Relaxed structures: I-42d ZnGeAs2(100) on Cmc21 SrBi2Ta2O9(100)

1 cell of ZnGeAs2(100) on 2 of SrBi2Ta2O9(100), with [010] along [010]; the film is strained by −1.2% and −2.2% in the plane and +1.7% along its normal. The learned potential PET-MAD placed the film on the substrate, for up to three pairs of terminations. DFT then relaxed up to 6 Å on each side of the interface, with the rest of the substrate held and the rest of the film rigid, and the same atoms of each slab alone.

The interface (32 As, 16 Bi, 16 Ge, 72 O, 8 Sr, 16 Ta and 16 Zn atoms), relaxed in r2SCAN+rVV10:
176
Lattice="0 5.5331 0 -11.036 0 0 0 0 64" pbc="T T F"
O -9.643 0.342 7.344
O -4.125 0.342 7.344
O -6.881 5.213 7.344
O -1.363 5.213 7.344
Bi -8.499 4.596 8.442
Bi -2.981 4.596 8.442
Bi -5.739 0.95 8.454
Bi -0.221 0.95 8.454
O -8.164 0.779 9.755
O -2.646 0.779 9.755
O -10.921 4.758 9.755
O -5.403 4.758 9.755
O -6.742 2.709 11.494
O -1.224 2.709 11.494
O -9.503 2.82 11.5
O -3.985 2.82 11.5
Ta -8.202 1.353 11.556
Ta -2.684 1.353 11.556
Ta -10.962 4.178 11.555
Ta -5.444 4.178 11.555
O -9.591 0.042 12.014
O -4.073 0.042 12.014
O -6.831 5.49 12.015
O -1.313 5.49 12.015
Sr -11.002 1.392 13.632
Sr -5.484 1.392 13.632
O -8.145 1.611 13.632
O -2.627 1.611 13.632
O -10.904 3.922 13.632
O -5.386 3.922 13.632
Sr -8.243 4.141 13.632
Sr -2.725 4.141 13.632
O -9.626 0.084 15.345
O -4.108 0.084 15.345
O -6.867 5.449 15.345
O -1.349 5.449 15.345
Ta -8.203 1.373 15.734
Ta -2.686 1.373 15.734
O -6.672 2.648 15.733
O -1.154 2.648 15.733
O -9.431 2.885 15.733
O -3.913 2.885 15.733
Ta -10.963 4.16 15.734
Ta -5.444 4.16 15.734
O -8.125 1.032 17.582
O -2.607 1.032 17.582
O -10.884 4.501 17.582
O -5.366 4.501 17.582
Bi -5.731 1.216 18.576
Bi -0.213 1.216 18.576
Bi -8.49 4.317 18.576
Bi -2.972 4.317 18.576
O -6.981 2.712 19.788
O -1.463 2.712 19.788
O -9.74 2.821 19.788
O -4.222 2.821 19.788
O -9.74 0.055 19.853
O -4.222 0.055 19.853
O -6.981 5.478 19.853
O -1.463 5.478 19.853
Bi -8.49 1.55 21.065
Bi -2.972 1.55 21.065
Bi -5.731 3.983 21.065
Bi -0.213 3.983 21.065
O -10.884 1.734 22.059
O -5.366 1.734 22.059
O -8.125 3.799 22.059
O -2.607 3.799 22.059
O -9.431 0.118 23.908
O -3.913 0.118 23.908
Ta -10.963 1.393 23.908
Ta -5.444 1.393 23.908
Ta -8.203 4.14 23.908
Ta -2.686 4.14 23.908
O -6.672 5.415 23.908
O -1.154 5.415 23.908
O -6.867 2.682 24.296
O -1.349 2.682 24.296
O -9.626 2.851 24.296
O -4.108 2.851 24.296
O -10.904 1.156 26.009
O -5.386 1.156 26.009
Sr -8.243 1.375 26.009
Sr -2.725 1.375 26.009
Sr -11.002 4.158 26.009
Sr -5.484 4.158 26.009
O -8.145 4.378 26.009
O -2.627 4.378 26.009
O -6.838 2.716 27.623
O -4.1 2.82 27.648
O -1.327 2.703 27.684
O -9.607 2.823 27.776
O -6.699 5.456 28.042
O -9.492 0.049 28.112
O -3.962 0.065 28.13
Ta -10.968 1.367 28.113
Ta -5.432 1.403 28.096
Ta -8.168 4.131 28.069
Ta -2.686 4.11 28.111
O -1.198 5.436 28.142
O -5.553 1.874 29.91
O -2.822 3.63 29.917
O -7.879 3.807 29.923
O -11.005 1.826 29.963
Bi -5.688 3.986 30.54
Bi -10.321 3.673 30.811
Bi -2.474 2.303 31.601
O -1.071 3.814 32.032
O -4.39 3.04 32.208
O -9.642 2.687 32.496
O -6.476 4.516 32.466
Bi -8.196 1.024 32.734
Ge -5.352 3.722 33.651
Zn 0 3.543 33.766
As -3.795 5.259 34.597
As -9.589 5.17 34.692
As -1.554 2.103 34.8
As -6.797 2.177 34.758
Zn -8.186 3.694 36.086
Zn -5.315 0.819 36.153
Ge -10.995 0.924 36.187
Ge -2.699 3.746 36.159
As -9.581 2.34 37.562
As -4.071 2.336 37.581
As -1.277 5.038 37.619
As -6.799 5.053 37.576
Ge -8.2 0.92 38.991
Zn -2.675 0.936 38.999
Zn -10.948 3.663 39.039
Ge -5.441 3.686 39.027
As -6.819 2.305 40.434
As -9.586 5.06 40.447
As -4.052 5.078 40.446
As -1.301 2.305 40.462
Ge -10.951 0.923 41.887
Zn -5.448 0.918 41.881
Zn -8.188 3.691 41.884
Ge -2.686 3.685 41.889
As -9.57 2.312 43.322
As -4.068 2.293 43.323
As -6.819 5.072 43.338
As -1.301 5.072 43.31
Ge -8.204 0.918 44.766
Zn -2.67 0.925 44.76
Zn -10.966 3.685 44.757
Ge -5.433 3.689 44.763
As -6.819 2.305 46.186
As -1.301 2.305 46.214
As -9.586 5.06 46.199
As -4.052 5.078 46.198
Ge -10.951 0.923 47.639
Zn -5.448 0.918 47.633
Zn -8.188 3.691 47.636
Ge -2.686 3.685 47.642
As -9.57 2.312 49.074
As -4.068 2.293 49.075
As -6.819 5.072 49.09
As -1.301 5.072 49.062
Ge -8.204 0.918 50.517
Zn -2.67 0.925 50.512
Zn -10.966 3.685 50.509
Ge -5.433 3.689 50.515
As -6.796 2.323 51.943
As -9.587 5.024 51.885
As -1.284 2.296 51.954
As -4.07 5.087 51.991
Ge -10.946 0.85 53.342
Ge -2.698 3.631 53.433
Zn -8.152 3.771 53.38
Zn -5.337 1.076 53.473
As -9.171 1.9 54.718
As -7.369 0.118 54.77
As -1.048 4.825 54.863
As -4.239 2.617 55.023
Zn -2.673 0.938 55.19
Ge -8.796 0.423 56.649

The strained slab of I-42d ZnGeAs2(100) alone (32 As, 16 Ge and 16 Zn atoms), relaxed in r2SCAN+rVV10:
64
Lattice="0 5.5331 0 -11.036 0 0 0 0 38.4" pbc="T T F"
Ge -4.591 2.931 7.453
Zn -10.96 3.687 8.717
As -9.393 5.374 8.894
As -1.544 2.036 9.092
As -6.232 2.888 9.177
As -4.447 4.642 9.246
Ge -10.937 0.825 10.507
Zn -8.301 3.849 10.476
Zn -5.471 1.014 10.611
Ge -2.687 3.579 10.627
As -9.55 2.291 11.919
As -1.277 5.007 11.986
As -6.847 5.087 12.004
As -4.008 2.217 12.104
Ge -8.213 0.929 13.437
Zn -10.92 3.634 13.412
Ge -5.429 3.678 13.428
Zn -2.591 0.836 13.474
As -6.807 2.29 14.857
As -1.289 2.29 14.885
As -9.573 5.045 14.87
As -4.04 5.063 14.87
Ge -10.939 0.907 16.31
Zn -5.436 0.903 16.304
Zn -8.176 3.676 16.307
Ge -2.674 3.67 16.313
As -9.558 2.296 17.746
As -4.056 2.278 17.747
As -1.289 5.056 17.733
As -6.807 5.057 17.761
Ge -8.192 0.903 19.189
Zn -2.658 0.909 19.183
Zn -10.954 3.67 19.18
Ge -5.421 3.674 19.186
As -6.807 2.29 20.609
As -1.289 2.29 20.637
As -9.573 5.045 20.622
As -4.04 5.063 20.622
Ge -10.939 0.907 22.062
Zn -5.436 0.903 22.056
Zn -8.176 3.676 22.059
Ge -2.674 3.67 22.065
As -9.558 2.296 23.498
As -4.056 2.278 23.498
As -6.807 5.057 23.513
As -1.289 5.056 23.485
Ge -8.192 0.903 24.941
Zn -2.658 0.909 24.935
Zn -10.954 3.67 24.932
Ge -5.421 3.674 24.938
As -9.575 5.009 26.308
As -6.783 2.308 26.367
As -1.272 2.281 26.378
As -4.058 5.072 26.414
Ge -10.934 0.835 27.765
Zn -8.139 3.756 27.803
Zn -5.325 1.061 27.896
Ge -2.686 3.616 27.856
As -9.158 1.885 29.142
As -7.357 0.103 29.193
As -1.036 4.81 29.286
As -4.227 2.602 29.447
Zn -2.661 0.923 29.614
Ge -8.783 0.408 31.072

The interface (32 As, 16 Bi, 16 Ge, 72 O, 8 Sr, 16 Ta and 16 Zn atoms), relaxed in r2SCAN+rVV10:
176
Lattice="0 5.5331 0 -11.036 0 0 0 0 64" pbc="T T F"
O -9.643 0.342 7.627
O -4.125 0.342 7.627
O -6.881 5.213 7.627
O -1.363 5.213 7.627
Bi -5.739 0.95 8.737
Bi -0.221 0.95 8.737
Bi -8.499 4.596 8.725
Bi -2.981 4.596 8.725
O -8.164 0.779 10.038
O -2.646 0.779 10.038
O -10.921 4.758 10.038
O -5.403 4.758 10.038
Ta -8.202 1.353 11.839
Ta -2.684 1.353 11.839
O -6.742 2.709 11.777
O -1.224 2.709 11.777
O -9.503 2.82 11.783
O -3.985 2.82 11.783
Ta -10.962 4.178 11.838
Ta -5.444 4.178 11.838
O -9.591 0.042 12.297
O -4.073 0.042 12.297
O -6.831 5.49 12.298
O -1.313 5.49 12.298
Sr -11.002 1.392 13.915
Sr -5.484 1.392 13.915
O -8.145 1.611 13.915
O -2.627 1.611 13.915
O -10.904 3.922 13.915
O -5.386 3.922 13.915
Sr -8.243 4.141 13.915
Sr -2.725 4.141 13.915
O -9.626 0.084 15.628
O -4.108 0.084 15.628
O -6.867 5.449 15.628
O -1.349 5.449 15.628
Ta -8.203 1.373 16.016
Ta -2.686 1.373 16.016
O -6.672 2.648 16.016
O -1.154 2.648 16.016
O -9.431 2.885 16.016
O -3.913 2.885 16.016
Ta -10.963 4.16 16.016
Ta -5.444 4.16 16.016
O -8.125 1.032 17.865
O -2.607 1.032 17.865
O -10.884 4.501 17.865
O -5.366 4.501 17.865
Bi -5.731 1.216 18.859
Bi -0.213 1.216 18.859
Bi -8.49 4.317 18.859
Bi -2.972 4.317 18.859
O -9.74 0.055 20.136
O -4.222 0.055 20.136
O -6.981 2.712 20.071
O -1.463 2.712 20.071
O -9.74 2.821 20.071
O -4.222 2.821 20.071
O -6.981 5.478 20.136
O -1.463 5.478 20.136
Bi -8.49 1.55 21.348
Bi -2.972 1.55 21.348
Bi -5.731 3.983 21.348
Bi -0.213 3.983 21.348
O -10.884 1.734 22.342
O -5.366 1.734 22.342
O -8.125 3.799 22.342
O -2.607 3.799 22.342
O -9.431 0.118 24.191
O -3.913 0.118 24.191
Ta -10.963 1.393 24.191
Ta -5.444 1.393 24.191
Ta -8.203 4.14 24.191
Ta -2.686 4.14 24.191
O -6.672 5.415 24.191
O -1.154 5.415 24.191
O -6.867 2.682 24.579
O -1.349 2.682 24.579
O -9.626 2.851 24.579
O -4.108 2.851 24.579
O -10.904 1.156 26.292
O -5.386 1.156 26.292
Sr -8.243 1.375 26.292
Sr -2.725 1.375 26.292
Sr -11.002 4.158 26.292
Sr -5.484 4.158 26.292
O -8.145 4.378 26.292
O -2.627 4.378 26.292
O -1.303 2.727 27.935
O -9.587 2.819 27.907
O -6.864 2.705 27.951
O -4.082 2.814 28.147
Ta -10.962 1.421 28.344
Ta -8.209 4.138 28.343
O -6.737 5.418 28.332
O -1.21 5.514 28.334
O -9.479 0.069 28.381
O -3.976 0.077 28.441
Ta -5.495 1.393 28.448
Ta -2.674 4.178 28.382
O -10.728 1.852 30.19
O -8.248 3.69 30.242
O -2.297 3.791 30.18
O -5.793 1.635 30.256
Bi -8.335 1.818 31.216
Bi -3.415 2.033 31.197
Bi -0.303 3.493 31.514
O -4.338 3.744 32.017
Bi -6.217 4.473 32.126
O -1.605 2.198 32.388
O -9.717 2.477 32.749
O -7.113 2.675 32.812
As -2.09 4.974 33.543
As -3.857 1.131 33.801
Zn -8.546 2.718 34.287
Ge -5.746 5.453 34.807
Ge -2.915 3.136 34.917
Zn -0.436 0.09 35.122
As -7.124 1.589 35.989
As -9.713 4.298 36.051
As -1.509 1.786 36.345
As -4.395 4.281 36.422
Ge -8.435 0.241 37.521
Zn -2.945 0.265 37.635
Zn -5.845 2.873 37.66
Ge -0.068 3.082 37.684
As -9.779 1.594 39.028
As -7.111 4.406 39.047
As -4.333 1.617 39.083
As -1.531 4.437 39.077
Ge -5.689 0.241 40.496
Zn -0.157 0.237 40.49
Zn -8.452 3.01 40.493
Ge -2.918 3.004 40.499
As -7.071 1.631 41.932
As -1.537 1.612 41.933
As -9.821 4.391 41.947
As -4.304 4.391 41.919
Ge -8.436 0.237 43.375
Zn -2.934 0.243 43.369
Zn -5.675 3.004 43.366
Ge -0.171 3.008 43.372
As -9.822 1.624 44.795
As -4.303 1.624 44.823
As -7.055 4.379 44.809
As -1.552 4.397 44.808
Ge -5.689 0.241 46.248
Zn -0.157 0.237 46.242
Zn -8.452 3.01 46.245
Ge -2.918 3.004 46.251
As -7.071 1.631 47.684
As -1.537 1.612 47.685
As -9.821 4.391 47.699
As -4.304 4.391 47.672
Ge -8.436 0.237 49.127
Zn -2.934 0.243 49.121
Zn -5.675 3.004 49.118
Ge -0.171 3.008 49.124
As -9.822 1.624 50.547
As -4.303 1.624 50.575
As -7.055 4.379 50.561
As -1.552 4.397 50.56
Zn -0.205 0.312 51.923
Ge -5.638 0.217 52.013
Zn -8.39 2.958 52.017
Ge -2.94 2.957 52.051
As -9.819 4.495 53.225
As -7.039 1.511 53.47
As -1.429 1.697 53.493
As -4.283 4.373 53.555
Zn -2.122 5.158 54.529
Zn -6.22 3.355 54.724
Ge -0.286 3.46 54.791
Ge -8.664 0.32 54.857
As -9.623 2.287 56.274
As -7.832 4.058 56.389

The strained slab of I-42d ZnGeAs2(100) alone (32 As, 16 Ge and 16 Zn atoms), relaxed in r2SCAN+rVV10:
64
Lattice="0 5.5331 0 -11.036 0 0 0 0 38.4" pbc="T T F"
As -2.371 4.719 7.637
As -4.145 0.964 7.77
Ge -3.183 2.926 9.179
Ge -5.86 5.33 9.234
Zn -0.748 5.402 9.29
Zn -7.682 3.615 9.486
As -9.84 4.405 10.432
As -6.98 1.561 10.535
As -1.567 1.716 10.546
As -4.377 4.263 10.799
Ge -8.525 0.319 11.933
Zn -2.914 0.25 11.973
Ge -0.148 3.024 11.979
Zn -5.777 2.915 12.159
As -9.865 1.629 13.425
As -7.177 4.421 13.429
As -1.553 4.394 13.431
As -4.314 1.568 13.482
Ge -5.725 0.226 14.88
Zn -0.192 0.222 14.874
Zn -8.488 2.994 14.877
Ge -2.954 2.988 14.883
As -7.106 1.615 16.316
As -1.572 1.597 16.316
As -9.857 4.375 16.331
As -4.339 4.375 16.303
Ge -8.472 0.222 17.759
Zn -2.97 0.228 17.753
Zn -5.71 2.988 17.75
Ge -0.207 2.992 17.756
As -9.857 1.608 19.179
As -4.339 1.609 19.207
As -7.09 4.363 19.192
As -1.588 4.381 19.192
Ge -5.725 0.226 20.632
Zn -0.192 0.222 20.626
Zn -8.488 2.994 20.629
Ge -2.954 2.988 20.635
As -7.106 1.615 22.068
As -1.572 1.597 22.068
As -9.857 4.375 22.083
As -4.339 4.375 22.055
Ge -8.472 0.222 23.511
Zn -2.97 0.228 23.505
Zn -5.71 2.988 23.502
Ge -0.207 2.992 23.508
As -9.857 1.608 24.931
As -7.09 4.363 24.944
As -1.588 4.381 24.944
As -4.339 1.609 24.959
Zn -0.241 0.296 26.307
Ge -5.673 0.201 26.396
Zn -8.425 2.942 26.401
Ge -2.976 2.941 26.435
As -9.855 4.479 27.609
As -7.075 1.495 27.853
As -1.465 1.681 27.876
As -4.318 4.357 27.938
Zn -2.158 5.143 28.913
Zn -6.256 3.339 29.108
Ge -8.7 0.305 29.241
Ge -0.321 3.444 29.174
As -9.658 2.271 30.658
As -7.867 4.042 30.772
